Relaxed structures: amorphous SiO2/HfO2 with an oxide layer of 75% Ho and 25% B

Each slab has the added oxide between SiO2 below and HfO2 above. Learned potentials melted, quenched and relaxed it. DFT then relaxed only its middle, for up to 12 steps.

A slab (B2Hf24Ho6O108Si24), relaxed in r2SCAN:
164
Lattice="10.5 0 0 0 10.5 0 0 0 29" pbc="T T F"
O 7.549 8.555 5.211
O 10.416 8.448 5.348
O 9.002 6.321 5.393
O 5.518 10.246 5.556
O 6.22 2.295 5.743
Si 8.935 7.883 5.752
O 3.552 1.296 5.853
O 8.865 1.651 5.936
O 2.024 6.709 6.005
O 2.268 9.375 5.964
O 0.997 1.225 6.081
Si 5.123 1.172 6.233
O 8.237 4.099 6.202
O 0.493 4.634 6.151
Si 1.264 8.144 6.252
Si 6.49 9.203 6.29
Si 9.44 5.14 6.421
Si 2.34 0.419 6.487
Si 7.66 2.62 6.455
Si 10.136 1.412 6.906
Si 1.809 5.321 6.871
O 5.609 8.139 7.146
O 3.163 4.462 7.174
O 7.305 10.165 7.338
O 8.773 8.165 7.361
O 9.89 0.076 7.784
O 0.75 8.021 7.801
O 5.156 1.197 7.871
O 10.246 2.674 7.935
O 9.471 5.821 7.898
O 2.434 0.303 8.097
O 7.465 2.416 8.059
Si 8.641 9.618 8.063
O 1.423 5.681 8.424
O 5.323 3.706 8.571
Si 4.047 4.688 8.566
O 4.529 6.225 8.577
Si 0.167 6.698 8.597
Si 5.025 7.752 8.621
Si 6.013 2.256 8.768
O 3.753 8.69 9.038
Si 2.994 10.041 9.443
Si 0.018 2.521 9.569
O 8.446 9.377 9.625
O 6.116 8.058 9.7
O 3.229 4.367 9.902
O 1.515 2.01 9.974
O 10.371 7.056 10.139
O 6.052 1.873 10.309
O 1.614 9.885 10.311
O 10.157 3.853 10.388
O 4.043 0.259 10.506
O 9.876 1.213 10.509
Si 7.31 8.639 10.567
Si 0.985 0.743 10.939
O 7.94 7.244 11.1
Si 4.868 1.356 11.351
Si 3.575 4.091 11.433
Si 9.481 7.016 11.499
O 6.928 9.748 11.614
O 3.693 2.464 11.713
O 8.084 3.366 11.849
Si 9.573 4.005 11.918
O 4.865 4.767 12.058
O 9.57 5.584 12.238
Ho 8.03 0.941 12.273
O 2.223 4.404 12.297
O 1.226 0.859 12.49
O 9.777 8.134 12.627
O 5.788 1.459 12.686
O 2.163 6.691 13.006
Ho 6.367 3.662 13.081
O 10.374 3.362 13.188
B 2.263 5.406 13.306
Ho 1.936 2.492 13.653
O 8.722 10.232 13.819
Si 8.908 8.666 13.93
O 7.95 2.33 14.198
O 7.528 7.808 14.196
O 3.848 9.755 14.516
O 2.458 4.851 14.554
Ho 2.971 7.803 14.618
O 6.585 4.814 14.94
O 3.793 2.41 15.009
O 9.907 8.349 15.205
B 7.44 1.992 15.386
Ho 9.759 3.476 15.365
O 4.567 6.666 15.471
O 0.94 2.219 15.609
Hf 6.6 6.699 15.552
Hf 4.269 0.646 15.741
O 6.314 1.276 15.676
O 0.11 5.52 15.911
Ho 4.007 4.489 15.988
Si 10.177 7.079 16.185
O 1.492 7.645 16.252
O 8.067 2.499 16.523
O 8.475 6.724 16.518
O 2.652 0.199 17.067
O 0.091 0.128 17.517
O 5.275 3.33 17.502
O 10.463 3.53 17.548
O 5.275 0.206 17.58
Hf 1.355 1.843 17.64
O 2.565 3.667 17.583
O 6.221 6.988 17.727
Hf 6.53 1.805 17.809
Hf 1.206 5.307 17.801
Hf 1.323 8.992 17.796
O 10.358 7.229 17.887
O 3.089 6.038 18.014
Hf 8.155 7.038 18.488
O 3.068 8.691 18.736
O 8.229 9.014 18.839
O 8.163 1.753 19.026
O 8.225 5.109 19.018
Hf 4.564 7.053 19.013
O 2.932 1.687 19.135
Hf 9.422 0.011 19.194
Hf 4.102 3.418 19.163
Hf 9.329 3.517 19.224
Hf 4.072 10.411 19.15
O 0.244 1.833 19.544
O 5.45 1.863 19.607
O 0.49 5.018 19.575
O 5.133 5.218 19.649
O 0.448 9.143 19.596
O 5.387 8.847 19.672
O 9.541 0.048 21.246
O 9.537 3.556 21.247
O 9.538 7.048 21.246
O 4.29 0.049 21.254
O 4.285 3.552 21.256
O 4.287 7.049 21.256
O 1.568 0.044 21.445
O 6.815 0.047 21.447
O 1.565 3.544 21.448
O 6.812 3.548 21.451
O 1.565 7.044 21.45
O 6.814 7.047 21.452
Hf 0.455 1.793 21.73
Hf 5.702 1.796 21.74
Hf 0.452 5.294 21.733
Hf 5.7 5.298 21.741
Hf 0.455 8.793 21.731
Hf 5.703 8.797 21.74
Hf 3.037 0.043 22.838
Hf 8.291 0.045 22.832
Hf 3.036 3.543 22.84
Hf 8.29 3.547 22.834
Hf 3.037 7.043 22.84
Hf 8.291 7.045 22.835
O 4.333 1.797 23.212
O 9.585 1.799 23.2
O 4.331 5.298 23.215
O 9.584 5.299 23.207
O 4.333 8.796 23.211
O 9.585 8.796 23.203
O 1.891 1.792 23.262
O 7.146 1.796 23.261
O 1.89 5.292 23.263
O 7.143 5.297 23.265
O 1.891 8.795 23.262
O 7.145 8.798 23.262

A slab (B2Hf24Ho6O108Si24), relaxed in r2SCAN:
164
Lattice="10.5 0 0 0 10.5 0 0 0 29" pbc="T T F"
O 5.884 4.93 5.235
O 6.747 2.186 5.322
O 7.482 9.965 5.388
O 4.007 6.961 5.52
O 6.456 7.503 5.533
O 4.28 2.982 5.684
O 2.08 8.963 5.728
O 2.395 1.121 5.804
Si 5.82 3.424 5.891
O 1.711 3.65 5.888
O 1.597 6.34 5.857
Si 5.43 6.338 5.963
Si 7.099 0.85 6.188
Si 2.645 7.499 6.209
O 8.898 7.745 6.246
Si 7.484 8.54 6.2
Si 2.865 2.581 6.325
O 9.919 5.189 6.307
Si 1.023 4.974 6.499
Si 1.762 10.338 6.558
O 0.201 0.15 6.888
O 5.765 0.5 7.088
Si 9.241 6.435 7.136
O 8.332 1.097 7.208
O 6.34 3.605 7.432
O 5.428 6.012 7.578
O 7.07 8.876 7.748
O 7.943 5.783 7.828
O 2.886 7.628 7.814
O 3.097 2.569 7.924
Si 9.657 0.679 8.018
O 2.472 10.2 8.002
O 1.308 4.886 8.101
Si 6.574 5.019 8.215
O 10.321 6.966 8.258
Si 6.027 9.979 8.338
Si 3.154 8.936 8.736
O 10.076 2.051 8.813
O 4.735 9.194 8.866
Si 0.47 5.693 9.2
O 9.459 10.236 9.331
Si 3.117 2.651 9.548
O 6.527 0.392 9.589
O 6.51 4.878 9.805
O 4.189 1.536 10.043
O 10.24 4.403 10.01
Si 0.068 2.766 10.131
O 1.662 2.46 10.223
O 2.613 8.833 10.228
O 3.604 4.033 10.3
O 1.401 6.429 10.256
Si 5.662 1.233 10.671
Si 9.629 0.181 10.935
O 6.418 2.605 11.101
O 9.775 1.824 11.194
Si 6.556 4.21 11.278
O 0.595 10.096 11.369
Si 1.914 9.254 11.614
O 8.47 10.103 11.837
Si 3.669 4.354 11.899
Si 1.339 6.43 11.866
O 5.444 0.332 11.994
O 7.949 4.626 12.008
O 5.255 4.761 12.147
O 10.279 6.145 12.233
O 2.558 5.456 12.356
O 1.658 7.888 12.439
O 2.958 10.086 12.516
Si 9.369 4.901 12.78
O 3.376 3.099 12.877
O 10.384 3.744 13.13
Si 4.383 10.436 13.142
Ho 8.249 9.271 13.772
B 3.05 2.229 13.89
O 7.386 7.233 13.971
O 4.051 1.245 14.1
O 5.133 9.461 14.181
O 8.926 5.392 14.318
O 10.091 9.508 14.511
O 1.942 2.285 14.648
B 7.785 6.119 14.613
Ho 0.323 3.844 15.228
Ho 0.737 0.376 15.495
O 9.762 2.156 15.618
O 6.806 2.301 15.645
Ho 5.629 7.684 15.565
O 7.026 5.691 15.678
O 7.253 9.455 15.793
Ho 5.384 0.508 15.947
O 2.625 9.778 15.884
O 4.034 6.104 15.998
Ho 5.473 4.055 16.078
O 4.215 2.348 16.563
Hf 8.343 2.223 16.999
O 9.573 4.419 17.121
O 4.889 8.951 17.232
O 9.413 0.296 17.282
O 1.728 4.039 17.425
O 1.529 7.524 17.493
O 9.288 7.566 17.511
Hf 2.841 5.905 17.641
O 6.822 7.394 17.552
O 6.88 0.713 17.707
O 1.49 0.791 17.66
O 7.036 3.967 17.697
Hf 2.862 9.226 17.684
Hf 8.083 9.309 17.651
Hf 8.213 5.812 17.81
Hf 2.935 2.243 18.092
O 4.384 4.635 18.075
O 3.88 0.365 18.453
O 9.564 2.382 18.846
O 3.738 7.328 18.798
Hf 0.249 4.104 19.009
Hf 0.082 0.583 19.098
Hf 0.207 7.616 19.083
Hf 5.611 7.66 19.102
Hf 5.643 0.785 19.282
Hf 5.772 3.978 19.299
O 9.476 9.336 19.333
O 9.492 5.768 19.354
O 4.395 2.477 19.487
O 1.559 5.777 19.529
O 1.545 9.319 19.53
O 6.676 5.885 19.592
O 6.627 9.374 19.556
O 1.527 2.462 19.666
O 6.894 2.337 19.753
O 0.371 0.624 21.301
O 5.622 0.621 21.303
O 0.367 4.111 21.311
O 5.618 4.111 21.305
O 0.369 7.61 21.301
O 5.62 7.611 21.299
O 2.896 0.614 21.492
O 8.146 0.618 21.5
O 2.892 4.11 21.505
O 8.143 4.114 21.508
O 2.892 7.608 21.49
O 8.143 7.616 21.496
Hf 1.776 2.361 21.791
Hf 7.028 2.365 21.793
Hf 1.775 5.858 21.79
Hf 7.028 5.864 21.788
Hf 1.78 9.362 21.778
Hf 7.03 9.366 21.787
Hf 4.362 0.611 22.883
Hf 9.615 0.615 22.886
Hf 4.363 4.109 22.888
Hf 9.611 4.113 22.895
Hf 4.36 7.609 22.878
Hf 9.612 7.614 22.883
O 0.403 9.366 23.245
O 0.404 2.361 23.265
O 3.212 2.357 23.317
O 5.652 2.363 23.262
O 8.464 2.364 23.322
O 0.402 5.866 23.262
O 3.213 5.864 23.314
O 5.651 5.863 23.255
O 8.462 5.869 23.316
O 3.213 9.359 23.303
O 5.651 9.362 23.25
O 8.464 9.365 23.314

A slab (B2Hf24Ho6O108Si24), relaxed in r2SCAN:
164
Lattice="10.5 0 0 0 10.5 0 0 0 29" pbc="T T F"
O 0.84 8.941 5.16
O 9.098 7.178 5.403
O 3.725 9.862 5.424
O 5.346 7.885 5.48
O 6.382 10.398 5.614
O 1.665 0.791 5.727
O 8.989 4.465 5.665
O 8.192 1.866 5.82
O 2.261 3.598 5.892
O 4.191 5.452 5.856
O 6.791 5.821 5.88
Si 9.937 8.491 5.939
Si 2.143 9.735 5.865
Si 5.168 9.394 6.047
O 8.937 9.77 6.029
Si 8.383 5.905 6.149
Si 7.77 0.373 6.328
Si 5.375 6.476 6.278
Si 1.586 2.216 6.489
Si 9.028 3.075 6.517
O 0.037 2.566 6.696
Si 2.922 4.879 6.684
O 1.899 6.135 6.923
O 2.336 8.826 7.226
O 10.449 7.977 7.394
Si 1.474 7.513 7.702
O 5.347 9.317 7.676
O 8.534 5.994 7.775
O 7.542 0.557 7.924
O 2.355 1.893 7.876
O 5.153 6.781 7.875
O 8.458 3.424 8.015
O 3.437 4.273 8.114
Si 5.214 8.133 8.791
Si 2.932 2.97 8.929
Si 8.52 4.809 8.885
O 1.708 7.165 9.255
Si 8.11 0.422 9.453
O 6.507 7.98 9.735
O 4.005 8.606 9.736
O 9.245 9.77 9.678
O 4.151 2.361 9.827
O 7.173 5.022 9.765
O 8.85 1.755 10.003
O 9.632 4.371 9.96
O 1.885 3.444 10.073
O 6.843 10.48 10.433
Si 1.417 7.086 10.844
Si 9.203 3.05 10.885
B 4.678 2.717 11.046
Si 6.757 8.94 11.015
O 0.169 8.032 11.13
O 5.31 3.917 11.235
Si 9.595 9.229 11.201
Si 6.803 4.553 11.283
O 1.042 5.604 11.308
Si 3.832 8.699 11.33
Si 1.284 4.022 11.457
O 7.861 3.386 11.713
O 2.776 7.525 11.68
O 8.152 8.602 11.707
O 0.024 3.025 11.811
O 3.193 10.078 11.862
O 5.387 8.686 11.977
O 4.571 1.881 12.136
O 10.105 10.341 12.201
O 6.993 5.771 12.31
O 2.191 3.939 12.796
Si 3.684 0.747 12.874
O 2.28 1.451 13.402
Si 7.14 6.11 13.918
O 4.492 0.171 14.136
Ho 0.301 0.396 14.094
Si 2.03 2.969 14.091
O 7.535 7.702 14.093
O 5.554 6.167 14.377
O 0.537 2.855 14.747
O 8.157 5.128 14.701
Ho 5.315 8.403 14.652
O 0.2 8.708 14.749
O 7.307 2.127 14.769
O 8.857 0.291 15.096
O 3.282 3.315 15.056
B 7.634 0.905 15.188
O 3.354 7.608 15.366
Ho 5.139 1.952 15.585
Ho 8.685 8.623 15.693
O 1.719 0.126 15.827
Ho 4.135 5.367 15.816
O 6.66 0.169 15.898
Ho 9.058 3.562 15.853
Hf 1.739 8.644 16.044
O 5.729 3.849 16.22
O 6.403 8.02 16.384
O 10.072 4.847 17.351
O 2.631 5.263 17.537
O 0.248 9.108 17.472
O 0.099 2.098 17.587
O 7.959 2.39 17.55
O 5.189 5.842 17.708
O 2.822 9.316 17.679
O 2.611 2.198 17.758
O 8.155 9.137 17.839
Hf 1.393 0.446 17.922
O 5.332 1.726 17.941
O 7.698 5.677 17.868
Hf 6.864 0.335 18.004
Hf 1.251 3.831 18.078
Hf 6.501 4.017 18.059
Hf 6.528 7.429 18.246
O 5.585 9.518 18.625
Hf 9.258 2.143 19.248
Hf 9.272 5.538 19.203
Hf 3.787 5.69 19.239
O 10.436 7.101 19.201
Hf 3.871 2.258 19.299
Hf 9.595 8.87 19.258
O 10.439 0.32 19.406
O 5.05 3.937 19.421
Hf 3.785 8.942 19.362
O 5.062 7.317 19.622
O 2.819 0.407 19.693
O 7.802 0.637 19.718
O 7.862 3.809 19.727
O 10.456 3.827 19.656
O 2.565 3.877 19.744
O 2.599 7.333 19.766
O 7.968 7.391 19.767
O 3.797 2.124 21.408
O 9.045 2.135 21.399
O 3.799 5.63 21.406
O 9.049 5.622 21.399
O 3.795 9.127 21.407
O 9.043 9.123 21.398
O 1.271 2.129 21.593
O 6.519 2.129 21.594
O 1.274 5.63 21.598
O 6.522 5.627 21.592
O 1.269 9.129 21.593
O 6.518 9.129 21.595
Hf 2.388 0.378 21.889
Hf 7.635 0.378 21.882
Hf 2.391 3.878 21.89
Hf 7.642 3.878 21.885
Hf 2.39 7.379 21.891
Hf 7.637 7.378 21.881
Hf 5.056 2.126 22.989
Hf 10.303 2.128 22.983
Hf 5.059 5.626 22.988
Hf 10.303 5.625 22.985
Hf 5.053 9.126 22.99
Hf 10.302 9.126 22.982
O 9.012 0.379 23.347
O 0.952 0.378 23.411
O 3.762 0.377 23.361
O 6.205 0.378 23.414
O 0.956 3.876 23.413
O 3.768 3.879 23.36
O 6.209 3.877 23.412
O 9.015 3.88 23.36
O 0.954 7.379 23.415
O 3.765 7.379 23.363
O 6.207 7.376 23.411
O 9.013 7.375 23.351

A slab (B2Hf24Ho6O108Si24), relaxed in r2SCAN:
164
Lattice="10.5 0 0 0 10.5 0 0 0 29" pbc="T T F"
O 9.739 0.756 5.245
O 1.187 9.284 5.375
O 9.006 8.667 5.573
O 8.738 3.546 5.672
O 8.251 6.157 5.657
Si 10.173 9.781 5.831
O 2.245 6.961 6.032
O 3.973 8.956 5.974
O 6.047 0.08 6.09
Si 9.345 2.083 6.156
O 5.645 2.652 6.182
O 3.972 4.904 6.181
O 6.487 8.022 6.243
Si 2.411 8.58 6.247
Si 8.047 7.609 6.37
Si 8.325 4.835 6.594
Si 5.438 9.182 6.65
O 3.032 2.526 6.7
O 0.265 2.458 6.822
Si 4.377 3.445 6.813
Si 6.451 1.424 6.894
O 8.058 1.578 7.016
Si 2.793 5.747 6.96
O 1.712 4.614 7.432
O 6.914 4.845 7.441
Si 1.647 2.975 7.454
O 10.213 9.863 7.452
O 9.506 5.06 7.706
O 2.159 9.079 7.783
O 8.411 7.379 7.979
O 3.34 6.514 8.273
O 5.422 9.258 8.293
O 5.941 1.275 8.427
O 4.755 3.789 8.374
O 0.404 7.352 8.376
Si 0.667 8.96 8.396
Si 9.608 6.411 8.605
Si 6.05 4.673 8.822
O 1.731 2.239 8.883
Si 5.178 0.078 9.201
O 3.665 0.635 9.256
O 5.518 5.982 9.57
O 7.04 3.856 9.796
Si 3.983 6.497 9.76
O 0.621 9.481 9.903
Si 2.788 1.747 9.98
O 9.422 6.194 10.21
O 4.04 7.96 10.397
O 3.539 2.939 10.745
O 5.556 10.158 10.701
O 3.139 5.52 10.771
Si 0.642 10.473 11.144
O 9.829 0.88 11.157
O 1.973 0.95 11.163
Si 7.188 3.813 11.399
Si 4.961 8.799 11.469
Si 3.064 4.186 11.685
O 8.252 2.7 11.832
Si 9.001 6.094 11.799
O 7.588 5.307 11.899
O 5.832 3.331 12.042
O 6.251 8.025 11.993
O 1.566 3.727 12.116
Si 9.042 1.459 12.456
O 10 5.069 12.578
O 9.047 7.495 12.631
O 0.871 9.775 12.557
O 3.991 9.222 12.664
O 3.857 4.367 13.097
Si 0.362 3.866 13.164
Ho 2.861 0.345 13.302
O 8.373 0.258 13.281
O 10.156 2.344 13.405
Si 5.023 3.214 13.439
O 4.377 1.777 13.55
Ho 7.343 8.767 13.568
Ho 0.084 8.461 14.033
O 5.999 3.634 14.66
O 0.774 4.108 14.714
O 1.116 6.792 14.718
O 5.492 8.293 14.942
O 2.122 9.232 14.935
O 2.046 1.364 15.158
Ho 3.171 7.442 15.439
O 8.859 8.509 15.377
O 8.844 5.237 15.553
Ho 0.223 2.275 15.797
B 5.546 9.194 15.933
Hf 7.246 4.274 16.043
Hf 0.25 5.63 16.104
O 4.679 10.265 16.056
O 8.503 2.289 16.212
Hf 2.567 0.014 16.501
O 6.002 5.759 16.65
O 2.273 5.906 16.777
O 6.498 9.087 16.967
B 8.06 1.356 17.099
O 0.717 0.426 17.249
Hf 8.465 8.592 17.322
O 8.695 0.168 17.417
O 0.311 3.903 17.414
O 3.067 8.628 17.406
O 10.092 7.033 17.567
O 6.884 1.635 17.763
O 7.362 4.196 18.09
Ho 5.377 0.162 18.195
O 3.358 0.9 18.157
O 3.648 3.715 18.198
Hf 2.799 5.447 18.573
Hf 6.253 5.93 18.569
O 7.739 7.211 18.697
O 4.317 6.688 18.961
Hf 0.006 0.325 19.062
Hf 10.418 3.478 19.348
O 9.49 9.035 19.26
O 9.047 1.974 19.443
Hf 3.204 8.468 19.415
O 1.239 1.876 19.518
Hf 3.265 2.379 19.515
Hf 6.88 2.85 19.496
O 1.573 6.963 19.504
Hf 10.062 7.06 19.585
O 5.238 1.789 19.757
O 9.224 5.044 19.889
O 4.918 9.441 19.855
O 1.664 9.748 19.91
O 1.75 4.326 19.955
O 5.652 4.483 19.956
O 7 3.147 21.576
O 10.487 3.149 21.571
O 3.512 3.15 21.573
O 0.002 8.4 21.569
O 3.522 8.402 21.566
O 7.011 8.399 21.571
O 0.003 0.427 21.762
O 3.507 0.429 21.76
O 7.005 0.429 21.769
O 0.004 5.675 21.769
O 3.51 5.676 21.77
O 7.005 5.678 21.775
Hf 1.756 9.818 22.046
Hf 5.258 9.814 22.05
Hf 1.754 4.569 22.053
Hf 5.257 4.564 22.062
Hf 8.751 4.563 22.059
Hf 8.753 9.813 22.052
Hf 3.504 1.899 23.154
Hf 7.002 1.9 23.162
Hf 10.499 1.901 23.154
Hf 0.008 7.152 23.155
Hf 3.512 7.154 23.154
Hf 7.01 7.154 23.161
O 1.746 3.199 23.521
O 5.251 3.197 23.539
O 8.745 3.197 23.537
O 8.758 8.45 23.532
O 1.763 8.452 23.518
O 5.262 8.451 23.529
O 1.752 0.759 23.572
O 5.249 0.754 23.577
O 8.754 0.754 23.579
O 1.758 6.013 23.578
O 5.257 6.009 23.586
O 8.761 6.007 23.583

A slab (B2Hf24Ho6O108Si24), relaxed in r2SCAN:
164
Lattice="10.5 0 0 0 10.5 0 0 0 29" pbc="T T F"
O 8.508 2.124 5.315
O 8 7.351 5.325
O 0.157 7.94 5.282
O 2.84 7.321 5.365
O 0.565 1.267 5.469
O 5.411 6.386 5.53
O 2.162 9.77 5.479
O 5.884 2.443 5.554
O 3.276 1.653 5.685
O 7.429 4.682 5.683
O 9.048 9.944 5.68
Si 9.534 1 5.947
Si 1.643 8.293 5.862
Si 9.2 8.319 5.931
Si 7.337 3.072 5.988
Si 6.974 6.236 6.001
Si 1.981 0.748 6.094
Si 3.934 6.487 6.224
O 3.195 5.057 6.449
Si 4.66 1.943 6.504
O 4.979 0.571 7.32
O 9.196 7.953 7.534
O 1.437 8.235 7.459
O 9.583 1.3 7.551
O 7.467 2.858 7.596
O 4.41 3.12 7.593
O 7.012 6.582 7.602
O 1.915 0.639 7.74
Si 3.121 4.091 7.737
O 4.149 7.168 7.666
O 1.792 3.168 7.869
O 7.395 0.229 8.166
Si 8.22 1.629 8.354
Si 5.835 0.018 8.573
Si 8.152 7.243 8.563
Si 1.863 1.843 8.831
O 3.129 4.997 9.047
O 5.314 9.067 9.041
O 8.737 5.846 9.107
Si 4.341 7.762 9.132
Si 1.333 7.952 9.066
O 0.603 6.543 9.593
O 2.851 8.13 9.624
O 5.846 1.103 9.833
O 3.211 1.941 9.782
O 8.644 1.994 9.831
O 7.826 8.18 9.84
O 0.565 9.133 9.869
O 0.714 1.785 9.97
O 4.84 6.586 10.158
Si 9.793 5.823 10.307
Si 3.714 5.426 10.488
O 9.619 4.288 10.854
Si 8.829 2.89 11.138
O 4.287 4.047 11.132
Si 3.602 2.575 11.248
Si 6.227 1.426 11.384
O 2.499 5.909 11.386
Si 8.362 8.126 11.391
O 9.181 6.72 11.534
Si 0.504 9.249 11.504
Si 0.879 1.691 11.595
O 7.299 2.689 11.74
O 9.403 9.288 11.784
O 6.911 0.096 11.973
O 1.101 0.165 12.018
O 4.77 1.756 12.031
O 2.174 2.558 12.06
O 9.921 2.229 12.217
O 1.232 8.05 12.248
O 7.135 8.265 12.455
Si 2.296 6.869 12.709
B 6.644 9.55 12.82
O 3.717 7.495 13.051
O 1.622 5.944 13.826
O 5.922 9.659 13.924
Ho 5.232 7.507 14.49
O 7.977 4.764 14.668
Ho 9.162 2.944 14.818
O 8.466 10.423 15.057
O 4.447 5.754 15.534
Ho 8.977 6.476 15.494
Ho 5.823 4.072 15.559
Ho 2.154 5.233 15.747
O 0.399 3.735 15.782
O 7.332 2.354 15.877
O 4.089 2.897 15.888
O 7.232 7.721 15.97
O 4.416 8.738 15.968
Ho 6.458 10.134 15.979
B 9.071 0.437 16.117
O 10.17 1.255 16.067
O 0.54 6.773 16.264
O 8.396 0.37 17.369
Hf 0.591 2.49 17.503
O 8.587 5.867 17.488
O 5.607 1.131 17.611
O 2.286 1.301 17.607
O 5.892 3.765 17.726
O 2.211 3.856 17.664
Hf 4.046 8.001 17.732
Hf 3.935 2.473 17.77
O 2.187 9.055 17.758
O 9.184 3.238 17.885
O 9.304 8.488 17.921
O 5.951 9.077 17.893
Hf 7.403 2.267 17.97
Hf 0.696 7.678 18.011
O 2.623 6.489 18.055
Hf 7.402 7.527 18.142
O 5.448 6.575 18.27
O 0.232 0.905 18.978
Hf 9.158 4.863 19.202
Hf 9.157 10.11 19.246
Hf 2.12 10.461 19.214
Hf 2.067 4.958 19.32
O 0.329 6.131 19.261
Hf 5.871 4.97 19.352
Hf 5.637 10.421 19.37
O 3.914 1.037 19.513
O 7.448 0.927 19.55
O 3.973 3.97 19.629
O 0.522 3.636 19.667
O 7.439 3.606 19.733
O 7.548 6.134 19.68
O 3.998 8.941 19.667
O 7.506 8.851 19.793
O 0.515 8.986 19.781
O 2.221 4.819 21.406
O 5.718 4.826 21.404
O 9.22 4.82 21.401
O 2.222 10.067 21.405
O 5.72 10.075 21.401
O 9.217 10.071 21.402
O 2.219 2.29 21.598
O 5.719 2.298 21.596
O 9.22 2.293 21.598
O 2.219 7.54 21.599
O 5.719 7.548 21.602
O 9.22 7.543 21.593
Hf 0.47 3.407 21.887
Hf 3.968 3.411 21.887
Hf 7.47 3.411 21.884
Hf 0.47 8.656 21.884
Hf 3.968 8.659 21.889
Hf 7.47 8.662 21.885
Hf 2.219 0.821 22.989
Hf 5.719 0.825 22.986
Hf 9.218 0.822 22.987
Hf 2.219 6.071 22.991
Hf 5.719 6.074 22.99
Hf 9.219 6.073 22.985
O 0.469 1.968 23.416
O 3.968 1.97 23.413
O 7.468 1.972 23.411
O 0.469 4.777 23.358
O 3.97 4.778 23.362
O 7.47 4.779 23.358
O 0.466 7.219 23.413
O 3.967 7.22 23.417
O 7.472 7.221 23.412
O 0.468 10.027 23.356
O 3.97 10.028 23.362
O 7.469 10.029 23.36

A slab (B2Hf24Ho6O108Si24), relaxed in r2SCAN:
164
Lattice="10.5 0 0 0 10.5 0 0 0 29" pbc="T T F"
O 2.934 7.616 5.161
O 2.021 5.082 5.315
O 2.283 10.496 5.529
O 10.009 3.853 5.68
O 4.697 5.555 5.719
Si 3.159 6.142 5.845
O 1.854 2.555 5.935
O 7.084 4.106 5.936
Si 2.674 8.983 6.043
Si 1.091 3.98 6.113
O 6.705 0.15 6.294
Si 2.622 1.268 6.513
O 4.266 1.364 6.501
Si 8.585 3.684 6.527
O 9.384 10.019 6.49
Si 6.032 5.204 6.609
O 4.204 9.258 6.621
Si 5.177 0.056 6.9
O 8.49 2.088 6.87
O 6.965 6.523 6.863
O 1.292 8.655 6.875
Si 8.154 0.487 7.021
O 9.471 7.399 7.093
Si 10.236 8.835 7.286
O 2.877 6.383 7.432
O 1.141 4.42 7.679
O 8.774 4.814 7.707
Si 8.352 6.4 7.725
O 2.164 1.002 8.073
O 5.543 4.683 8.083
Si 2.068 5.465 8.496
O 5.476 10.496 8.463
O 8.065 0.122 8.599
O 10.206 9.215 8.867
O 7.954 6.934 9.191
O 4.14 2.332 9.25
Si 4.627 3.945 9.336
O 3.163 4.619 9.281
Si 2.962 1.231 9.483
O 1.499 6.478 9.633
Si 9.08 10.01 9.706
O 5.742 8.434 9.944
Si 5.114 9.939 9.887
O 3.504 10.248 9.986
Si 7.204 7.81 10.312
O 9.839 0.619 10.602
O 1.828 1.645 10.591
O 8.221 9.042 10.692
O 5.205 4.166 10.804
O 5.753 0.351 11.049
Si 2.03 6.643 11.176
Si 0.639 1.009 11.47
O 3.588 7.21 11.479
O 6.979 6.854 11.576
O 1.041 7.753 11.85
O 1.934 5.238 11.937
O 9.266 5.553 12.346
O 1.096 10.303 12.439
O 0.117 2.198 12.514
Si 5.356 0.238 12.617
Si 7.76 5.946 12.668
Ho 4.763 4.498 12.864
Si 4.139 7.906 12.872
O 5.33 9.049 12.864
Si 1.324 8.805 13.047
O 3.966 0.886 13.056
Ho 0.381 4.528 13.153
O 6.829 4.758 13.19
O 6.647 0.738 13.436
O 2.869 8.659 13.515
O 4.624 6.71 13.874
Si 9.894 1.794 13.98
O 7.775 7.048 13.981
O 9.335 0.286 14.157
O 8.768 2.906 14.186
O 2.6 3.893 14.156
O 0.441 8.527 14.362
Ho 7.609 9.39 14.431
O 5.136 2.968 14.471
Ho 3.174 1.807 14.777
O 1.3 5.687 14.888
O 0.601 1.818 15.039
Hf 6.932 2.362 14.981
B 2.481 4.972 14.989
B 7.873 6.243 15.125
O 9.103 5.799 15.516
O 2.147 0.025 15.698
Hf 0.067 10.278 15.833
O 7.04 0.545 15.861
O 3.495 5.324 15.862
O 6.774 5.907 15.858
Hf 5.021 7.003 15.978
O 6.266 8.586 15.963
O 9.119 8.763 16.032
Hf 0.236 7.045 16.1
O 3.878 8.736 16.547
O 4.318 1.179 16.722
O 7.279 3.089 16.848
O 1.145 8.683 16.887
Si 2.534 9.518 16.928
Hf 5.659 10.194 17.097
O 1.635 6.276 17.553
O 10.014 0.236 17.717
O 2.075 3.303 17.696
Ho 8.224 5.205 17.667
O 4.713 6.429 17.88
O 9.777 6.807 17.857
O 9.607 3.392 18.032
Hf 3.219 5.064 17.96
Ho 8.606 8.678 18.244
O 7.223 7.005 18.291
O 2.402 10.407 18.287
Hf 3.334 1.844 18.367
O 6.923 0.529 18.469
Hf 7.951 2.299 18.608
O 4.512 3.591 18.715
O 5.186 9.213 18.843
Hf 0.571 3.548 19.384
Hf 0.911 6.896 19.435
O 7.316 4.099 19.495
Hf 5.75 7.338 19.534
O 10.442 8.663 19.471
Hf 0.428 0.067 19.593
O 2.165 5.021 19.702
O 1.75 1.761 19.782
O 9.536 1.649 19.942
O 2.705 7.952 19.857
O 4.407 1.374 19.976
O 10.015 5.161 20
O 7.4 8.951 20.081
Hf 5.519 3.636 20.507
O 4.79 5.607 20.625
Hf 5.79 10.318 20.564
O 6.8 1.933 20.678
O 7.15 6.702 21.069
O 5.158 8.316 21.322
O 1.631 10.124 21.321
O 1.266 3.48 21.446
O 9.642 10.1 21.445
O 1.485 6.74 21.461
Hf 2.842 1.488 21.583
Hf 8.448 1.345 21.735
O 3.89 3.307 21.736
Hf 8.481 5.168 21.701
O 9.527 6.958 21.699
Hf 2.785 5.101 21.76
Hf 3.073 8.525 21.77
O 9.136 3.264 21.94
O 4.069 10.449 22.008
Hf 8.144 8.468 22.106
O 7.141 10.261 22.104
O 6.572 4.681 22.48
Hf 5.698 6.545 22.559
O 3.703 6.691 22.821
Hf 0.449 10.198 23.034
Hf 0.273 3.313 23.14
O 1.661 1.53 23.246
Hf 0.388 6.851 23.159
O 9.657 1.348 23.428
O 1.742 8.576 23.4
O 1.654 4.955 23.469
O 9.678 5.139 23.481
O 6.974 7.671 23.511
O 9.715 8.608 23.584
